Relaxed structures from a DFT study of these cases:
- MoCl5 adsorbed on a full inhibitor layer of acetic acid (bound by AcOH + OH* → C2H3O2* + H2O; 5.6 per nm²) on Cu2O(100) with 5.6 bridging OH per nm² (a model of copper's native oxide)
- the reaction [C2H3O2]* + MoCl5 → Cl* + [C2H3O2]MoCl4* at a full inhibitor layer of acetic acid (bound by AcOH + OH* → C2H3O2* + H2O; 5.6 per nm²) on Cu2O(100) with 5.6 bridging OH per nm² (a model of copper's native oxide)
- MoCl5 adsorbed on a full inhibitor layer of acetic acid (bound by AcOH + OH* → C2H3O2* + H2O; 5.6 per nm²), less one molecule per cell, on Cu2O(100) with 5.6 bridging OH per nm² (a model of copper's native oxide)
- the reaction [C2H3O2]* + MoCl5 → Cl* + [C2H3O2]MoCl4* at a full inhibitor layer of acetic acid (bound by AcOH + OH* → C2H3O2* + H2O; 5.6 per nm²), less one molecule per cell, on Cu2O(100) with 5.6 bridging OH per nm² (a model of copper's native oxide)
- the reaction O-H* + MoCl5 → O-MoCl4* + HCl at a full inhibitor layer of acetic acid (bound by AcOH + OH* → C2H3O2* + H2O; 5.6 per nm²), less one molecule per cell, on Cu2O(100) with 5.6 bridging OH per nm² (a model of copper's native oxide)

They can include metastable forms and reference structures, such as a clean host or a free molecule. Learned potentials proposed many of the starting structures, and made any amorphous part.

A slab (C14Cu64H30O47), relaxed in r2SCAN+rVV10 with the first 56 atoms held:
155
Lattice="11.9648 0 0 0 11.9648 0 0 0 25" pbc="T T F"
H 2.984 0.804 6.008
H 8.967 0.816 6.012
H 5.975 3.802 6.002
H 11.955 3.81 6.005
H 2.991 6.791 6.003
H 8.97 6.787 6
H 5.982 9.79 6.003
H 11.963 9.783 6.015
O 5.976 2.989 6.521
O 11.957 2.994 6.521
O 2.989 5.976 6.522
O 8.971 5.975 6.521
O 5.98 8.975 6.521
O 11.962 8.967 6.53
O 2.984 11.954 6.526
O 8.966 11.963 6.525
Cu 1.565 0.014 7.71
Cu 4.402 0.014 7.711
Cu 7.549 0.019 7.712
Cu 10.384 0.017 7.71
Cu 1.411 3.013 7.706
Cu 4.558 3.011 7.706
Cu 7.394 3.013 7.707
Cu 10.54 3.014 7.707
Cu 1.57 6.001 7.707
Cu 4.406 5.999 7.708
Cu 7.552 5.999 7.706
Cu 10.388 6.001 7.708
Cu 1.416 8.988 7.714
Cu 4.563 8.997 7.707
Cu 7.397 8.995 7.708
Cu 10.542 8.988 7.713
O 5.975 0.001 8.656
O 2.984 2.989 8.651
O 8.967 2.991 8.653
O 5.98 5.982 8.652
O 11.962 5.983 8.652
O 2.992 8.972 8.655
O 8.968 8.971 8.656
O 11.957 11.963 8.655
Cu 2.983 1.487 9.713
Cu 5.978 1.505 9.71
Cu 8.969 1.488 9.714
Cu 11.959 1.503 9.708
Cu 2.985 4.491 9.708
Cu 5.98 4.481 9.716
Cu 8.97 4.493 9.71
Cu 11.96 4.482 9.714
Cu 2.989 7.469 9.715
Cu 5.978 7.486 9.708
Cu 8.969 7.469 9.718
Cu 11.961 7.485 9.71
Cu 2.986 10.476 9.71
Cu 5.977 10.463 9.717
Cu 8.969 10.476 9.71
Cu 11.958 10.46 9.715
O 0.026 2.992 10.786
O 5.959 2.991 10.779
O 3.008 5.978 10.784
O 8.988 5.981 10.791
O 5.959 8.965 10.809
O 11.924 8.968 10.798
O 2.934 11.962 10.796
O 9.014 11.962 10.789
Cu 7.467 2.983 11.82
Cu 10.499 3 11.842
Cu 4.503 5.939 11.846
Cu 1.512 5.997 11.838
Cu 4.446 11.93 11.822
Cu 7.505 11.96 11.827
Cu 1.477 0.018 11.908
Cu 10.47 0.004 11.904
Cu 1.498 2.926 11.875
Cu 4.489 2.888 11.87
Cu 7.501 5.979 11.861
Cu 10.471 6.001 11.869
Cu 4.49 9.026 11.917
Cu 7.417 8.996 11.919
Cu 10.439 8.989 11.88
Cu 1.439 9.089 11.877
O 5.969 11.922 12.821
O 2.997 2.814 12.926
O 8.978 3.007 12.859
O 6.002 5.92 12.903
O 0.023 6.002 12.904
O 8.939 9.023 12.945
O 2.949 9.203 12.904
O 11.957 0.021 12.982
Cu 6.001 1.511 13.801
Cu 8.936 1.452 13.825
Cu 2.943 4.437 13.776
Cu 2.819 7.57 13.756
Cu 6.055 4.351 13.874
Cu 8.954 4.542 13.853
Cu 11.821 4.472 13.888
Cu 8.967 7.47 13.902
Cu 11.855 7.503 13.936
Cu 11.85 10.441 13.941
Cu 11.774 1.549 13.969
Cu 5.567 7.341 13.993
Cu 6.165 10.527 14.012
Cu 8.985 10.544 13.965
Cu 2.56 1.564 14.196
Cu 3.291 10.472 14.189
O 2.818 5.995 14.772
O 5.985 2.903 15.009
O 8.934 5.986 15.016
O 8.983 0.068 15.076
O 11.623 3.04 15.054
O 11.73 8.966 15.052
H 6.746 2.741 15.589
O 5.106 8.037 15.63
O 6.406 9.855 15.709
O 2.176 0.928 15.878
O 3.534 11.109 15.896
C 2.683 6.128 16.107
C 8.536 0.321 16.31
C 8.453 6.103 16.259
C 5.695 8.963 16.257
C 11.625 3.276 16.374
C 11.789 9.152 16.379
C 2.814 0.009 16.473
H 2.516 4.032 16.516
H 8.711 3.958 16.482
O 8.03 1.398 16.576
O 2.317 7.176 16.585
H 4.128 4.703 16.728
H 11.649 7.022 16.72
O 8.132 7.186 16.703
H 11.692 1.148 16.765
O 11.766 4.406 16.793
O 0.079 10.254 16.823
C 3.064 4.903 16.882
H 8.463 10.241 16.922
C 8.377 4.827 17.047
C 11.381 2.078 17.241
C 11.419 7.967 17.209
C 8.804 11.203 17.304
H 10.307 2.032 17.444
H 7.348 4.674 17.377
H 10.337 8.015 17.374
H 9.886 11.135 17.455
C 5.546 8.979 17.743
H 8.998 4.936 17.937
H 2.855 5.052 17.938
H 4.535 8.669 18.005
C 2.682 11.895 17.961
H 5.773 9.964 18.143
H 11.897 2.209 18.19
H 11.925 8.021 18.169
H 6.251 8.253 18.154
H 1.785 11.305 18.168
H 8.311 11.432 18.245
H 2.555 0.922 18.389
H 3.54 11.387 18.394
